Relaxed structures from a DFT study of interstitial O in amorphous In-Ga-Zn oxide (In:Ga:Zn = 1:3:6)

They can include metastable forms and reference structures, such as a clean host or a free molecule. Learned potentials proposed many of the starting structures, and made any amorphous part.

A periodic cell (Ga21In7O85Zn42), relaxed in r2SCAN:
155
Lattice="12.5908 0 0 0 12.5908 0 0 0 12.5908" pbc="T T T"
Zn 6.52 8.857 0.059
O 7.687 7.398 0.18
O 2.54 7.647 0.231
Zn 1.486 0.405 0.299
Ga 1.176 6.497 0.456
O 11.132 4.277 0.632
O 10.681 9.285 0.636
Zn 0.266 3.406 0.926
Zn 10.663 7.328 1.008
Ga 11.777 10.726 1.093
Ga 9.524 0.817 1.181
O 7.728 0.364 1.255
O 1.553 4.92 1.313
Zn 9.01 10.275 1.363
Zn 4.684 10.987 1.419
O 10.331 11.806 1.444
O 3.8 2.221 1.537
Ga 6.492 3.322 1.511
O 8.277 4.065 1.471
O 5.411 9.123 1.62
O 5.736 4.995 1.735
In 7.538 6.118 1.74
O 12.513 7.016 1.782
O 2.91 10.273 1.767
In 3.481 8.326 1.931
Zn 2.902 3.777 2.031
O 1.762 0.196 2.295
O 9.462 6.659 2.313
Zn 10.052 3.802 2.384
O 0.089 10.295 2.635
O 9.926 1.845 2.663
Zn 6.731 0.513 2.91
O 0.962 3.085 2.872
O 5.011 12.173 2.897
Zn 3.601 0.995 2.966
Zn 0.253 5.192 2.97
Ga 1.766 10.996 2.984
O 6.463 2.411 3.08
O 8.104 10.125 3.067
O 3.423 6.773 3.213
Zn 12.494 8.435 3.249
Zn 0.606 1.305 3.325
Zn 6.521 8.978 3.271
Zn 4.904 5.594 3.377
O 6.744 7.013 3.532
O 11.113 4.7 3.676
O 3.678 3.989 3.855
Ga 10.162 6.254 3.937
Ga 10.158 1.133 4.315
O 1.526 8.499 4.315
O 11.09 7.732 4.46
O 11.95 0.973 4.638
Ga 8.347 11.028 4.635
O 7.372 0.033 4.704
In 5.331 2.933 4.718
Zn 1.964 3.672 4.662
Ga 2.316 6.92 4.693
O 5.373 9.564 4.692
O 2.504 11.178 4.657
O 1.092 5.497 4.806
O 4.127 1.183 4.917
In 4.622 11.488 4.861
O 9.96 11.945 4.949
O 8.921 5.508 5.104
Ga 7.215 6.181 5.117
O 5.784 5.005 5.165
O 9.349 2.174 5.629
Zn 1.664 9.822 5.8
O 12.311 10.212 5.872
Ga 7.845 1.168 6.135
O 1.584 2.498 6.065
O 7.934 9.987 6.074
Zn 12.291 2.151 6.159
Zn 9.721 4.081 6.211
O 3.247 6.732 6.228
Ga 11.373 11.74 6.183
Zn 6.173 8.939 6.302
O 6.52 2.415 6.369
In 11.274 8.494 6.36
Zn 4.515 5.273 6.604
Zn 0.207 5.535 6.638
O 7.091 7.173 6.635
O 11.578 3.866 6.816
O 5.006 11.807 6.873
In 4.01 1.193 7.076
O 12.134 0.466 7.206
O 3.937 3.438 7.319
O 12.567 7.305 7.351
O 9.617 8.287 7.625
O 2.299 9.254 7.573
O 8.072 0.255 7.708
Zn 2.035 3.359 7.703
Ga 8.834 10.011 7.659
O 10.41 10.979 7.693
Ga 3.494 7.641 7.847
O 4.937 8.83 7.806
O 9.13 5.158 7.932
Ga 8.42 6.886 7.897
O 2.597 12.479 7.893
Zn 3.624 10.714 8.008
Zn 6.456 2.861 8.253
Ga 0.948 0.374 8.389
O 1.019 4.882 8.394
O 4.471 6.048 8.373
Zn 12.131 3.529 8.687
Zn 0.846 8.361 8.721
In 6.311 12.215 8.657
O 5.242 1.428 8.796
O 7.56 10.233 8.949
O 0.989 2.132 9.044
Zn 4.182 4.159 9.212
O 8.147 2.712 9.342
Zn 8.859 0.952 9.436
Zn 5.909 9.275 9.384
Ga 11.084 11.55 9.353
Ga 9.22 4.191 9.486
O 7.615 7.196 9.525
O 2.4 7.294 9.481
O 4.885 11.025 9.547
O 0.341 11.615 9.523
O 6.034 4.293 9.59
Zn 5.917 6.279 9.638
O 10.692 0.692 9.766
Ga 1.759 5.6 9.954
O 10.943 3.811 10.147
O 0.141 8.95 10.41
O 2.764 4.115 10.462
O 10.243 10.36 10.45
O 7.546 12.527 10.59
Zn 8.415 10.669 10.663
Zn 1.936 2.375 10.792
Ga 0.941 10.51 10.926
Zn 6.932 3.356 10.975
O 2.703 10.185 10.996
Zn 3.848 11.743 10.967
O 8.483 4.727 11.124
O 4.933 7.204 11.093
Zn 3.139 8.29 11.089
O 5.345 8.656 11.112
Zn 11.388 1.744 11.198
Zn 8.497 6.742 11.197
Zn 10.99 8.749 11.192
O 0.612 5.905 11.371
O 2.903 0.817 11.536
Zn 11.386 5.265 11.478
O 10.412 6.95 11.625
O 0.465 2.03 12.165
O 9.773 1.789 12.27
Ga 6.976 12.265 12.324
O 0.343 11.428 12.434
Zn 4.486 1.512 12.511
O 6.186 2.501 12.464
Zn 9.379 3.648 12.47
O 7.673 10.467 12.464
O 5.152 12.142 12.505

A periodic cell (Ga21In7O85Zn42), relaxed in HSE06:
155
Lattice="12.5908 0 0 0 12.5908 0 0 0 12.5908" pbc="T T T"
Zn 6.565 8.849 0.085
O 7.66 7.34 0.18
O 2.546 7.621 0.227
Zn 1.494 0.403 0.299
Ga 1.176 6.483 0.458
O 11.136 4.268 0.63
O 10.696 9.288 0.645
Zn 0.276 3.406 0.915
Zn 10.666 7.327 1.009
Ga 11.79 10.726 1.093
Ga 9.521 0.811 1.193
O 7.73 0.351 1.256
O 1.559 4.914 1.31
Zn 9.031 10.292 1.38
Zn 4.699 10.977 1.444
O 10.352 11.814 1.444
O 3.774 2.203 1.536
Ga 6.495 3.332 1.513
O 8.277 4.064 1.485
O 5.429 9.115 1.627
O 5.743 5 1.749
In 7.544 6.106 1.759
O 12.519 7.011 1.776
O 2.929 10.245 1.786
In 3.513 8.308 1.892
Zn 2.907 3.771 2.039
O 1.765 0.178 2.3
O 9.458 6.661 2.311
Zn 10.06 3.783 2.39
O 0.102 10.288 2.628
O 9.905 1.832 2.677
Zn 6.733 0.517 2.917
O 0.968 3.085 2.867
O 5.016 12.165 2.921
Zn 3.608 0.986 2.973
Zn 0.256 5.188 2.972
Ga 1.776 10.981 2.979
O 6.436 2.411 3.071
O 8.123 10.124 3.082
O 3.438 6.808 3.221
Zn 12.489 8.43 3.246
Zn 0.605 1.302 3.308
Zn 6.536 8.974 3.285
Zn 4.906 5.607 3.388
O 6.761 7.005 3.541
O 11.109 4.711 3.667
O 3.687 3.997 3.858
Ga 10.152 6.252 3.929
Ga 10.157 1.125 4.326
O 1.489 8.484 4.347
O 11.068 7.734 4.45
O 11.945 1 4.616
Ga 8.36 11.031 4.644
O 7.416 0.049 4.695
In 5.333 2.943 4.713
Zn 1.967 3.674 4.656
Ga 2.318 6.927 4.691
O 5.396 9.575 4.701
O 2.506 11.157 4.653
O 1.104 5.499 4.801
O 4.135 1.2 4.922
In 4.606 11.47 4.864
O 9.978 11.937 4.956
O 8.921 5.504 5.1
Ga 7.217 6.172 5.126
O 5.78 5.01 5.173
O 9.354 2.169 5.633
Zn 1.636 9.819 5.803
O 12.283 10.196 5.918
Ga 7.842 1.185 6.131
Zn 12.299 2.146 6.143
O 1.586 2.505 6.06
O 7.945 9.996 6.08
Zn 9.722 4.075 6.212
O 3.242 6.74 6.226
Ga 11.349 11.722 6.218
O 6.534 2.445 6.35
In 11.264 8.465 6.344
Zn 6.183 8.937 6.311
Zn 4.491 5.27 6.604
Zn 0.207 5.524 6.635
O 7.113 7.171 6.635
O 11.579 3.859 6.81
O 4.995 11.819 6.856
In 4.002 1.197 7.06
O 12.133 0.46 7.193
O 3.923 3.439 7.327
O 12.539 7.291 7.349
O 9.62 8.288 7.613
O 2.298 9.255 7.576
O 8.047 0.28 7.706
Zn 2.022 3.343 7.71
Ga 8.835 10.005 7.665
O 10.384 11.001 7.722
Ga 3.49 7.646 7.844
O 4.933 8.83 7.803
O 9.137 5.151 7.935
Ga 8.435 6.879 7.897
O 2.582 12.499 7.864
Zn 3.605 10.736 7.993
Zn 6.453 2.871 8.244
Ga 0.937 0.374 8.38
O 1.008 4.871 8.393
O 4.464 6.058 8.369
In 6.301 12.237 8.641
Zn 12.119 3.528 8.681
Zn 0.835 8.35 8.706
O 5.238 1.437 8.759
O 7.559 10.246 8.943
O 0.976 2.122 9.043
Zn 4.182 4.176 9.209
O 8.137 2.718 9.342
Zn 8.844 0.956 9.437
Zn 5.88 9.339 9.368
Ga 11.079 11.554 9.374
Ga 9.213 4.187 9.489
O 7.642 7.16 9.524
O 2.374 7.272 9.461
O 4.864 11.072 9.518
O 0.335 11.625 9.526
O 6.028 4.309 9.588
Zn 5.915 6.306 9.619
O 10.677 0.689 9.778
Ga 1.742 5.584 9.947
O 10.935 3.817 10.141
O 2.752 4.107 10.446
O 0.144 8.96 10.399
O 10.241 10.359 10.458
O 7.532 12.52 10.593
Zn 8.412 10.672 10.657
Zn 1.935 2.359 10.786
Ga 0.944 10.513 10.917
Zn 6.92 3.375 10.973
O 4.904 7.348 11.005
O 2.703 10.174 10.993
Zn 3.857 11.727 10.989
O 8.49 4.71 11.13
Zn 3.094 8.274 11.069
O 5.45 8.702 11.108
Zn 11.378 1.739 11.211
Zn 8.505 6.721 11.204
Zn 11.002 8.753 11.199
O 0.614 5.898 11.374
O 2.914 0.812 11.539
Zn 11.384 5.266 11.476
O 10.417 6.954 11.629
O 0.467 2.021 12.165
O 9.775 1.784 12.291
Ga 6.983 12.248 12.329
O 0.357 11.416 12.433
Zn 4.495 1.505 12.524
O 6.179 2.523 12.469
Zn 9.379 3.643 12.485
O 7.699 10.467 12.473
O 5.163 12.129 12.519

A periodic cell (Ga21In7O85Zn42, charge -1, net moment 1 μB), relaxed in r2SCAN:
155
Lattice="12.5908 0 0 0 12.5908 0 0 0 12.5908" pbc="T T T"
O 7.737 7.447 0.209
O 2.45 7.761 0.246
Zn 1.479 0.384 0.268
Ga 1.18 6.519 0.451
O 11.145 4.266 0.627
O 10.688 9.262 0.644
Zn 0.301 3.425 0.901
Zn 10.664 7.304 1.014
Ga 11.774 10.713 1.088
O 7.721 0.364 1.237
Ga 9.52 0.801 1.177
O 1.583 4.935 1.283
Zn 8.995 10.243 1.327
Zn 4.725 10.968 1.418
O 10.323 11.788 1.435
O 3.82 2.243 1.523
Ga 6.49 3.329 1.503
O 8.279 4.069 1.464
O 5.426 9.103 1.615
In 7.537 6.129 1.733
O 5.746 5 1.76
O 12.508 6.992 1.801
O 2.942 10.293 1.796
In 3.488 8.332 1.915
Zn 2.935 3.808 2.021
O 1.765 0.203 2.27
O 9.47 6.628 2.321
Zn 10.056 3.795 2.375
O 0.092 10.289 2.631
O 9.902 1.837 2.66
Zn 6.742 0.52 2.902
Zn 3.615 1.008 2.94
O 1.001 3.12 2.862
O 5.021 12.181 2.889
Zn 0.268 5.184 2.968
Ga 1.764 11.007 2.974
O 6.467 2.416 3.072
O 8.131 10.126 3.062
O 3.43 6.793 3.222
Zn 0.622 1.335 3.28
Zn 12.49 8.427 3.253
Zn 6.539 8.99 3.253
Zn 4.918 5.625 3.394
O 6.763 7.025 3.536
O 11.125 4.679 3.674
O 3.693 4.014 3.849
Ga 10.177 6.233 3.941
Ga 10.179 1.148 4.318
O 1.512 8.498 4.327
O 11.087 7.72 4.471
O 11.972 1.055 4.598
Ga 8.377 11.036 4.623
O 7.415 0.047 4.683
In 5.339 2.954 4.711
Zn 1.994 3.677 4.675
Ga 2.323 6.929 4.702
O 5.393 9.584 4.675
O 2.479 11.189 4.657
O 1.104 5.498 4.807
In 4.599 11.49 4.841
O 4.116 1.214 4.889
O 9.991 11.957 4.957
O 8.933 5.503 5.113
Ga 7.235 6.196 5.12
O 5.802 5.023 5.167
O 9.37 2.18 5.637
Zn 1.632 9.829 5.798
O 12.273 10.189 5.898
Ga 7.86 1.177 6.126
O 1.615 2.522 6.095
O 7.966 9.987 6.055
Zn 12.32 2.164 6.151
Zn 9.729 4.082 6.232
O 3.249 6.742 6.238
Ga 11.34 11.711 6.241
O 6.552 2.439 6.339
Zn 6.183 8.963 6.296
In 11.241 8.463 6.385
Zn 4.564 5.319 6.627
Zn 0.227 5.537 6.643
O 7.094 7.191 6.632
O 11.593 3.875 6.819
O 4.99 11.851 6.832
In 3.972 1.222 7.05
O 12.122 0.473 7.184
O 3.956 3.486 7.31
O 12.559 7.297 7.362
O 2.277 9.268 7.561
O 8.071 0.251 7.692
Zn 2.064 3.391 7.739
O 9.587 8.271 7.66
Ga 8.81 9.998 7.671
O 10.388 10.968 7.74
O 4.915 8.903 7.761
O 2.553 12.495 7.831
O 9.126 5.157 7.941
Ga 8.369 6.873 7.939
Ga 3.509 7.671 7.851
Zn 3.59 10.746 7.971
Zn 6.457 2.881 8.223
Ga 0.92 0.372 8.391
O 1.028 4.904 8.411
O 4.538 6.119 8.377
In 6.291 12.241 8.625
O 5.232 1.456 8.746
Zn 12.145 3.551 8.691
Zn 0.865 8.357 8.726
O 7.503 10.225 8.921
O 0.979 2.131 9.043
Zn 4.221 4.243 9.215
O 8.156 2.693 9.331
Zn 8.854 0.929 9.437
Zn 5.798 9.325 9.411
Ga 11.075 11.516 9.412
Ga 9.211 4.179 9.489
O 6.077 4.3 9.541
O 2.425 7.321 9.481
O 4.82 11.113 9.486
O 0.335 11.609 9.533
O 7.586 7.152 9.572
O 10.689 0.672 9.777
Zn 5.847 6.319 9.853
Ga 1.803 5.63 9.966
O 10.942 3.802 10.146
O 2.769 4.099 10.419
O 0.075 8.965 10.365
O 10.187 10.348 10.486
Zn 8.34 10.616 10.643
O 7.524 12.513 10.573
Zn 1.954 2.363 10.778
Ga 0.958 10.463 10.922
Zn 6.91 3.364 10.955
O 2.702 10.13 10.992
Zn 3.841 11.67 11.009
O 8.485 4.711 11.132
Zn 3.39 8.199 11.146
O 5.256 8.803 11.102
Zn 11.391 1.75 11.188
Zn 8.498 6.726 11.222
Zn 10.961 8.736 11.199
O 4.692 6.561 11.342
O 0.626 5.906 11.369
O 2.905 0.805 11.532
Zn 11.404 5.253 11.471
O 10.419 6.927 11.634
O 0.472 2.031 12.154
O 9.785 1.779 12.273
Ga 6.975 12.235 12.314
O 0.338 11.404 12.422
Zn 4.489 1.506 12.496
O 6.182 2.516 12.454
Zn 9.382 3.634 12.47
Zn 6.431 8.784 12.547
O 7.653 10.444 12.464
O 5.151 12.145 12.508

A periodic cell (Ga21In7O85Zn42, charge -1, net moment 1 μB), relaxed in HSE06:
155
Lattice="12.5908 0 0 0 12.5908 0 0 0 12.5908" pbc="T T T"
O 7.605 7.358 0.157
O 2.643 7.611 0.199
Zn 1.475 0.439 0.291
Ga 1.229 6.515 0.435
O 11.132 4.263 0.606
O 10.678 9.272 0.623
Zn 0.291 3.444 0.909
Zn 10.702 7.315 1.024
Ga 11.749 10.719 1.097
O 7.706 0.312 1.205
Ga 9.495 0.79 1.173
O 1.582 4.949 1.309
Zn 8.953 10.24 1.274
Zn 4.68 10.983 1.395
O 10.285 11.772 1.418
O 3.703 2.197 1.534
O 8.296 4.103 1.471
O 5.411 9.108 1.534
Ga 6.529 3.356 1.57
In 7.549 6.156 1.774
O 12.567 7.051 1.758
O 2.916 10.247 1.808
O 5.782 5.014 1.86
In 3.509 8.314 1.923
Zn 2.929 3.807 2.052
O 1.716 0.184 2.298
Zn 10.083 3.776 2.35
O 9.463 6.706 2.331
O 0.076 10.274 2.628
O 9.875 1.825 2.651
Zn 6.709 0.498 2.87
O 0.991 3.126 2.871
O 4.98 12.166 2.888
Zn 3.571 0.991 2.972
Zn 0.293 5.213 2.978
O 8.12 10.107 3.023
Ga 1.742 10.992 2.976
O 6.44 2.392 3.091
Zn 6.516 8.996 3.217
Zn 0.591 1.349 3.3
O 3.453 6.834 3.275
Zn 12.491 8.423 3.286
Zn 4.93 5.646 3.468
O 11.133 4.724 3.611
O 6.763 7.035 3.574
O 3.697 4.028 3.871
Ga 10.152 6.229 3.945
Ga 10.126 1.156 4.321
O 1.495 8.477 4.383
O 11.082 7.7 4.491
O 7.439 0.028 4.623
O 11.917 1.095 4.601
O 5.374 9.591 4.641
Ga 8.387 11.023 4.575
In 5.316 2.945 4.714
Zn 1.986 3.698 4.688
O 2.465 11.164 4.655
O 1.11 5.52 4.827
Ga 2.339 6.933 4.755
In 4.569 11.482 4.84
O 4.079 1.206 4.902
O 9.996 11.946 4.931
O 8.92 5.468 5.102
O 5.815 5.004 5.236
Ga 7.242 6.19 5.153
O 9.283 2.175 5.612
Zn 1.606 9.828 5.821
O 12.252 10.186 5.918
O 7.954 10.002 6.017
Ga 7.815 1.13 6.107
O 1.571 2.571 6.107
Zn 12.291 2.187 6.155
Ga 11.336 11.724 6.225
O 6.403 2.27 6.346
O 3.273 6.722 6.29
Zn 6.178 8.971 6.263
Zn 9.641 4.054 6.353
In 11.23 8.46 6.388
O 7.104 7.215 6.64
Zn 4.596 5.308 6.726
Zn 0.187 5.538 6.663
O 11.551 3.884 6.833
O 4.988 11.822 6.826
In 4.072 1.233 7.067
O 12.159 0.463 7.162
O 3.941 3.478 7.36
O 12.544 7.316 7.382
O 8.047 0.126 7.627
O 9.577 8.355 7.634
O 2.281 9.275 7.591
Ga 8.793 10.079 7.628
O 4.915 8.923 7.742
O 10.376 11.026 7.729
Zn 2.053 3.386 7.766
Ga 3.525 7.692 7.87
O 2.61 12.552 7.884
O 9.2 5.301 7.974
Ga 8.379 6.953 7.964
Zn 3.606 10.762 7.965
Zn 6.577 2.744 8.273
Ga 0.946 0.397 8.374
O 1.006 4.915 8.42
O 4.556 6.166 8.484
In 6.304 12.178 8.629
O 8.509 2.698 8.661
Zn 12.107 3.566 8.699
Zn 0.862 8.358 8.742
O 5.277 1.381 8.79
O 7.501 10.217 8.916
O 0.953 2.141 9.052
Zn 4.331 4.219 9.239
Zn 8.868 0.959 9.317
O 6.202 4.219 9.414
Ga 9.166 4.179 9.436
Zn 5.809 9.315 9.412
Ga 11.083 11.544 9.39
O 2.445 7.332 9.528
O 4.837 11.062 9.533
O 0.344 11.627 9.513
O 7.62 7.222 9.6
O 10.679 0.671 9.793
Zn 5.807 6.541 9.939
Ga 1.806 5.622 9.952
O 10.911 3.825 10.157
O 2.798 4.108 10.362
O 0.147 8.977 10.424
O 10.231 10.339 10.451
O 7.576 12.525 10.54
Zn 8.396 10.636 10.61
Zn 1.941 2.399 10.775
O 5.204 8.322 10.914
Ga 0.928 10.541 10.94
Zn 3.832 11.826 10.945
O 8.456 4.656 11.085
Zn 3.252 8.411 11.099
O 2.688 10.27 11.075
Zn 11.372 1.781 11.186
Zn 8.525 6.692 11.225
Zn 10.996 8.738 11.198
Zn 6.539 3.963 11.263
O 0.649 5.899 11.371
O 2.912 0.872 11.549
Zn 11.41 5.255 11.457
O 5.329 5.495 11.531
O 10.428 6.933 11.647
O 0.468 2.061 12.154
O 9.787 1.774 12.291
Ga 6.973 12.225 12.259
Zn 9.351 3.617 12.445
Zn 6.343 8.741 12.43
O 7.588 10.397 12.38
O 0.313 11.447 12.447
Zn 4.517 1.549 12.545
O 6.177 2.586 12.525
O 5.154 12.165 12.49

A periodic cell (Ga21In7O85Zn42, charge -1, net moment 1 μB), relaxed in r2SCAN:
155
Lattice="12.5908 0 0 0 12.5908 0 0 0 12.5908" pbc="T T T"
Zn 9.609 3.863 0.075
O 7.547 7.294 0.076
O 2.554 7.716 0.125
Zn 1.306 0.371 0.299
O 11.349 4.668 0.41
O 2.097 4.443 0.515
Zn 0.311 3.599 0.739
O 10.651 9.181 0.856
Zn 10.987 6.693 1.028
O 7.625 0.536 1.116
Ga 9.479 0.858 1.111
Ga 11.682 10.686 1.183
Zn 8.953 10.161 1.327
O 10.207 11.795 1.335
Zn 4.675 10.962 1.424
Ga 6.096 3.325 1.531
O 8.157 4.023 1.454
O 5.305 9.077 1.53
O 4.21 2.361 1.621
O 5.634 5.096 1.703
In 7.53 6.101 1.713
O 2.86 10.335 1.791
In 3.313 8.351 1.918
Zn 2.901 3.8 2.105
O 1.815 0.363 2.272
O 9.484 6.556 2.274
O 12.453 6.743 2.309
O 0.955 3.381 2.633
O 9.716 1.713 2.75
O 0.045 10.334 2.729
Zn 9.469 3.639 2.835
Zn 6.797 0.632 2.919
Zn 3.711 1.047 2.947
Ga 1.697 11.143 2.941
O 5.093 12.184 2.854
O 8.032 10.225 3.041
Zn 0.66 1.624 3.168
O 6.521 2.544 3.151
O 3.35 6.779 3.192
Zn 6.478 9.021 3.174
Zn 0.122 5.061 3.256
Zn 4.873 5.656 3.386
Zn 12.41 8.383 3.351
O 6.794 7.09 3.477
O 3.682 3.974 3.842
O 10.895 4.483 3.796
Ga 10.166 6.212 3.923
Ga 10.287 1.102 4.365
O 1.475 8.472 4.39
O 12.088 1.225 4.522
O 5.334 9.552 4.634
Ga 8.356 11.089 4.624
O 2.449 11.303 4.604
O 7.437 0.125 4.714
Ga 2.304 6.907 4.712
O 11.059 7.608 4.679
O 4.2 1.187 4.848
In 4.59 11.468 4.792
In 5.38 3.03 4.864
O 1.232 5.374 4.968
O 10.039 11.922 4.972
O 5.747 5.171 5.119
O 8.867 5.453 5.055
Ga 7.237 6.249 5.068
Zn 2.436 3.762 5.282
O 9.486 2.164 5.661
Zn 1.527 9.954 5.678
O 7.907 10.003 6.029
O 12.178 10.073 5.978
Ga 7.909 1.288 6.149
Zn 12.476 2.11 6.207
Zn 9.867 4.098 6.159
O 3.29 6.844 6.262
Zn 6.149 8.935 6.25
O 6.772 2.688 6.385
Ga 11.255 11.583 6.357
O 1.812 2.345 6.455
O 7.066 7.16 6.636
In 11.296 8.317 6.594
O 4.084 3.563 6.684
Zn 0.351 5.491 6.733
Zn 4.646 5.474 6.706
O 11.734 3.844 6.808
O 4.827 11.808 6.822
In 3.734 1.132 6.915
O 12.138 0.378 7.128
O 2.298 9.585 7.374
Ga 3.277 8.07 7.643
O 7.998 0.27 7.673
O 12.473 7.094 7.694
O 9.523 8.231 7.703
Ga 8.729 9.926 7.654
O 4.981 8.729 7.763
O 10.272 10.933 7.829
O 9.201 5.147 7.899
Ga 8.333 6.801 7.948
Zn 2.648 3.295 8.038
Zn 3.466 10.908 8.068
O 2.485 0.023 8.184
Zn 6.202 3.039 8.224
O 1.446 4.822 8.249
Ga 0.746 0.317 8.528
O 5.108 1.479 8.523
In 6.195 12.272 8.541
Zn 12.427 3.618 8.65
O 4.403 5.803 8.579
O 7.425 10.224 8.896
O 8.105 2.772 9.315
O 2.574 7.482 9.285
Zn 8.73 0.956 9.397
O 0.515 1.937 9.374
Ga 9.337 4.175 9.448
Zn 0.575 7.541 9.431
Zn 5.762 9.311 9.402
O 4.815 11.078 9.523
Ga 10.917 11.439 9.53
Ga 2.638 5.526 9.577
O 7.551 7.023 9.583
O 0.173 11.477 9.589
O 5.92 4.369 9.685
O 10.502 0.58 9.858
O 2.965 3.499 9.953
O 11.08 3.869 10.022
Zn 5.685 6.452 9.951
O 10.073 10.247 10.598
Zn 8.237 10.598 10.623
O 7.419 12.508 10.559
O 0.031 8.829 10.697
Zn 1.799 2.254 10.828
O 1 5.904 10.806
O 5.252 8.224 10.884
Zn 3.756 11.784 10.941
Zn 11.389 1.835 11.027
Zn 7.176 3.385 10.955
Zn 4.514 3.935 11.047
Zn 3.307 8.418 11.007
O 2.643 10.227 10.957
Ga 0.861 10.408 10.985
O 8.639 4.672 11.134
O 3.771 5.739 11.148
Zn 11.74 5.388 11.187
Zn 8.589 6.685 11.197
Zn 10.875 8.752 11.514
O 2.821 0.764 11.644
O 10.5 6.869 11.617
O 0.377 1.994 12.224
O 5.818 2.888 12.216
Ga 2.256 5.997 12.248
O 9.902 1.979 12.349
Ga 6.92 12.175 12.31
Zn 6.293 8.695 12.471
O 7.526 10.371 12.458
O 0.289 11.332 12.514
O 5.092 12.133 12.49
Zn 4.391 1.417 12.57

A periodic cell (Ga21In7O85Zn42, charge -1, net moment 1 μB), relaxed in HSE06:
155
Lattice="12.5908 0 0 0 12.5908 0 0 0 12.5908" pbc="T T T"
Zn 9.596 3.857 0.078
O 7.51 7.242 0.059
O 2.555 7.721 0.126
Zn 1.318 0.368 0.297
O 11.345 4.657 0.395
O 2.074 4.478 0.542
Zn 0.31 3.593 0.735
O 10.661 9.204 0.85
Zn 10.987 6.655 1.03
O 7.636 0.509 1.124
Ga 9.481 0.857 1.133
Ga 11.698 10.691 1.183
Zn 8.975 10.184 1.339
O 10.236 11.811 1.349
Zn 4.691 10.96 1.444
Ga 6.071 3.333 1.529
O 8.151 4.026 1.465
O 5.329 9.076 1.525
O 4.193 2.351 1.617
O 5.63 5.1 1.71
In 7.524 6.092 1.712
O 2.885 10.313 1.814
In 3.359 8.341 1.884
Zn 2.886 3.779 2.104
O 1.814 0.343 2.277
O 9.472 6.548 2.262
O 12.444 6.727 2.317
O 0.946 3.361 2.63
O 0.062 10.325 2.72
O 9.7 1.708 2.772
Zn 6.798 0.634 2.927
Zn 9.447 3.631 2.86
Ga 1.709 11.126 2.938
O 5.094 12.177 2.879
Zn 3.718 1.039 2.95
O 6.492 2.541 3.14
O 8.053 10.223 3.054
Zn 0.65 1.602 3.159
O 3.367 6.835 3.218
Zn 6.498 9.016 3.182
Zn 0.122 5.045 3.27
Zn 12.4 8.369 3.348
Zn 4.859 5.658 3.387
O 6.814 7.086 3.471
O 3.686 3.981 3.836
O 10.888 4.492 3.79
Ga 10.155 6.212 3.907
Ga 10.28 1.099 4.381
O 12.076 1.239 4.518
O 1.411 8.446 4.459
O 5.359 9.562 4.639
Ga 8.364 11.089 4.633
O 2.452 11.279 4.602
O 7.462 0.129 4.712
Ga 2.3 6.916 4.722
O 11.014 7.62 4.666
O 4.195 1.2 4.85
In 4.576 11.449 4.796
In 5.373 3.036 4.857
O 1.246 5.372 4.972
O 8.864 5.436 5.034
O 10.045 11.921 4.982
O 5.753 5.171 5.109
Ga 7.243 6.239 5.058
Zn 2.45 3.769 5.287
O 9.477 2.161 5.67
Zn 1.501 9.957 5.695
O 7.919 10.013 6.04
O 12.157 10.076 6.019
Ga 7.897 1.294 6.147
Zn 12.493 2.104 6.202
Zn 9.869 4.096 6.161
O 3.291 6.848 6.269
Zn 6.168 8.932 6.253
O 6.757 2.687 6.37
Ga 11.238 11.585 6.378
O 1.827 2.346 6.461
O 7.096 7.156 6.62
In 11.294 8.302 6.568
O 4.077 3.581 6.674
Zn 0.354 5.481 6.737
Zn 4.639 5.479 6.685
O 11.741 3.837 6.805
O 4.822 11.816 6.808
In 3.723 1.13 6.894
O 12.139 0.375 7.126
O 2.313 9.592 7.375
Ga 3.28 8.081 7.635
O 7.967 0.289 7.677
O 12.463 7.096 7.673
O 9.536 8.239 7.686
Ga 8.737 9.928 7.663
O 4.992 8.701 7.76
O 10.251 10.965 7.848
O 9.206 5.146 7.897
Ga 8.354 6.804 7.937
Zn 2.661 3.309 8.043
Zn 3.459 10.932 8.065
O 2.474 0.033 8.157
Zn 6.201 3.038 8.22
O 1.44 4.818 8.259
Ga 0.743 0.317 8.521
O 5.087 1.486 8.492
In 6.179 12.291 8.53
Zn 12.418 3.605 8.648
O 4.416 5.779 8.59
O 7.432 10.224 8.898
O 8.096 2.776 9.309
O 2.582 7.464 9.264
Zn 8.72 0.96 9.398
O 0.525 1.932 9.364
Ga 9.329 4.169 9.443
Zn 0.58 7.56 9.402
Zn 5.754 9.335 9.385
O 4.816 11.1 9.511
Ga 10.92 11.449 9.542
Ga 2.598 5.522 9.603
O 7.583 7.021 9.571
O 0.173 11.49 9.596
O 5.899 4.395 9.671
O 10.493 0.583 9.87
Zn 5.719 6.476 9.948
O 2.953 3.51 9.967
O 11.071 3.869 10.012
O 10.081 10.251 10.596
Zn 8.248 10.61 10.617
O 7.413 12.507 10.564
O 0.038 8.841 10.675
Zn 1.805 2.227 10.815
O 0.986 5.916 10.807
Zn 7.157 3.412 10.944
O 5.263 8.238 10.87
O 2.647 10.215 10.942
Zn 11.38 1.83 11.046
Zn 4.51 3.972 11.036
Zn 3.312 8.397 10.994
Ga 0.869 10.41 10.978
Zn 3.77 11.761 10.965
O 8.643 4.665 11.128
Zn 11.721 5.386 11.176
O 3.737 5.759 11.151
Zn 8.6 6.675 11.2
Zn 10.895 8.759 11.519
O 2.837 0.757 11.646
O 10.505 6.878 11.62
O 0.384 1.986 12.222
O 5.803 2.904 12.22
Ga 2.231 6.009 12.252
Ga 6.932 12.164 12.312
O 9.91 1.975 12.38
Zn 6.315 8.69 12.462
O 7.542 10.368 12.455
O 0.309 11.323 12.513
O 5.107 12.125 12.501
Zn 4.409 1.414 12.565
